Relaxed structures from a DFT study of these cases:
- bulk polar (Pca21) Hf0.5Zr0.5O2; ordered alloy, stress-free
- bulk fcc Ir; stress-free
- a shorted capacitor of polar (Pca21) Hf0.5Zr0.5O2 (111) between Ir(111) electrodes; 4 cation planes thick, ordered alloy, fcc Ir strained to fit the film, abrupt single-domain model

They can include metastable forms, forms that only their symmetry keeps from distorting, and reference structures, such as a clean host or a free molecule. Many lattices were held, and may come from another functional. Learned potentials proposed many of the starting structures, and made any amorphous part.

A periodic stack of film and electrode (8 Hf, 35 Ir, 32 O and 8 Zr atoms), relaxed in r2SCAN+rVV10 with its third lattice vector free:
83
Lattice="-3.4862 6.227 0 -7.2698 0 0 0.416 0.3997 23.3508" pbc="T T T"
Hf -8.978 3.224 0.189
O -3.453 1.993 0.518
O -9.089 5.312 0.918
O -6.997 3.057 0.983
O -0.686 0.403 1.646
O -4.6 3.753 1.907
O -6.843 6.187 2.045
O -1.889 3.193 2.307
O -5.495 1.164 2.707
Hf -3.567 2.005 2.743
Zr -7.298 2.078 2.865
Zr -8.69 5.258 2.978
Hf -5.182 5.34 3.057
O -6.935 4.094 3.504
O -1.789 1.178 3.793
O -3.247 5.13 3.87
O -4.152 2.538 4.617
O -8.045 5.892 4.886
O -6.845 2.064 5.036
O -5.355 5.32 5.212
O -1.713 3.284 5.634
Hf -7.031 4.123 5.68
Zr -3.546 4.181 5.808
Zr -1.409 1.139 5.901
Hf -5.161 1.224 6.044
O -10.388 6.197 6.469
O -3.21 1.118 6.85
O -5.307 3.316 6.764
O -7.732 4.807 7.433
O -7.942 1.795 7.816
O -3.136 4.173 7.953
O -5.325 1.249 8.222
O -5.156 5.524 8.465
Hf -3.271 6.263 8.647
Hf -8.679 3.364 8.807
Zr -7.024 6.253 8.81
Zr -4.856 3.267 8.872
O -2.997 2.119 9.401
O -6.775 3.701 9.508
O -8.862 5.361 9.562
Ir -2.415 2.518 11.44
Ir -0.355 0.749 11.51
Ir -6.986 3.448 11.546
Ir -4.997 1.67 11.6
Ir -4.415 4.353 11.56
Ir -9.054 5.253 11.584
Ir -6.43 6.128 11.622
Ir -6.085 0.475 13.747
Ir -8.102 2.267 13.682
Ir -2.853 4.027 13.713
Ir -7.524 4.924 13.742
Ir -3.448 1.379 13.786
Ir -5.478 3.163 13.756
Ir -4.887 5.841 13.786
Ir -1.888 1.099 15.974
Ir -6.551 1.982 15.96
Ir -3.925 2.883 15.97
Ir -8.582 3.761 15.96
Ir -5.957 4.65 15.977
Ir -3.349 5.54 15.974
Ir -7.994 6.431 15.959
Ir -4.988 1.706 18.111
Ir -0.364 0.802 18.199
Ir -2.362 2.6 18.217
Ir -7.045 3.464 18.189
Ir -4.397 4.374 18.205
Ir -9.062 5.247 18.179
Ir -6.448 6.142 18.196
Ir -6.038 0.552 20.291
Ir -3.467 1.411 20.339
Ir -5.443 3.174 20.321
Ir -7.508 4.963 20.32
Ir -0.812 2.271 20.395
Ir -2.883 4.098 20.429
Ir -4.927 5.85 20.451
O -7.503 4.882 22.297
O -0.669 2.042 22.446
O -2.918 4.532 22.54
O -5.094 5.736 22.783
O -5.243 1.562 22.885
Hf -3.138 6.578 23.135
Zr -4.791 3.554 23.29
Zr -6.994 6.613 23.292
